Relaxed crystal structures

Cu3Sb (I4/mmm), relaxed in r2SCAN:
{"group": "I4/mmm", "cell": {"a": 3.563, "c": 20.234}, "sites": [["Cu", "2a", 0, 0, 0], ["Cu", "2b", 0, 0, 0.5], ["Cu", "8g", 0, 0.5, 0.0894], ["Sb", "4e", 0, 0, 0.1865]]}

Cu6Sb (P4/mmm), relaxed in r2SCAN:
{"group": "P4/mmm", "cell": {"a": 3.541, "c": 7.756}, "sites": [["Sb", "1a", 0, 0, 0], ["Cu", "4i", 0, 0.5, 0.2643], ["Cu", "1b", 0, 0, 0.5], ["Cu", "1d", 0.5, 0.5, 0.5]]}

Cu3Sb (Cmcm), relaxed in PBEsol:
{"group": "Cmcm", "cell": {"a": 3.881, "b": 15.412, "c": 3.896}, "sites": [["Cu", "4c", 0, 0.0521, 0.25], ["Cu", "4c", 0, 0.4498, 0.25], ["Cu", "4c", 0, 0.6537, 0.25], ["Sb", "4c", 0, 0.8261, 0.25]]}

Cu7Sb (P-6m2), relaxed in r2SCAN:
{"group": "P-6m2", "cell": {"a": 5.282, "c": 4.254}, "sites": [["Sb", "1a", 0, 0, 0], ["Cu", "3j", 0.4984, 0.5016, 0], ["Cu", "1d", "1/3", "2/3", 0.5], ["Cu", "3k", 0.8242, 0.1758, 0.5]]}

Cu2Sb (I4/mmm), relaxed in r2SCAN:
{"group": "I4/mmm", "cell": {"a": 3.997, "c": 12.097}, "sites": [["Cu", "4c", 0, 0.5, 0], ["Cu", "4e", 0, 0, 0.3727], ["Sb", "4e", 0, 0, 0.1534]]}

Cu7Sb (P4/mmm), relaxed in r2SCAN:
{"group": "P4/mmm", "cell": {"a": 3.826, "c": 7.042}, "sites": [["Cu", "1a", 0, 0, 0], ["Cu", "1b", 0, 0, 0.5], ["Cu", "1c", 0.5, 0.5, 0], ["Cu", "4i", 0, 0.5, 0.229], ["Sb", "1d", 0.5, 0.5, 0.5]]}

Cu7Sb (I4/mmm), relaxed in r2SCAN:
{"group": "I4/mmm", "cell": {"a": 3.877, "c": 13.716}, "sites": [["Sb", "2a", 0, 0, 0], ["Cu", "2b", 0, 0, 0.5], ["Cu", "8g", 0, 0.5, 0.1363], ["Cu", "4e", 0, 0, 0.2525]]}

Cu6Sb (P4/mmm), relaxed in PBEsol:
{"group": "P4/mmm", "cell": {"a": 3.521, "c": 7.729}, "sites": [["Sb", "1a", 0, 0, 0], ["Cu", "4i", 0, 0.5, 0.2641], ["Cu", "1b", 0, 0, 0.5], ["Cu", "1d", 0.5, 0.5, 0.5]]}
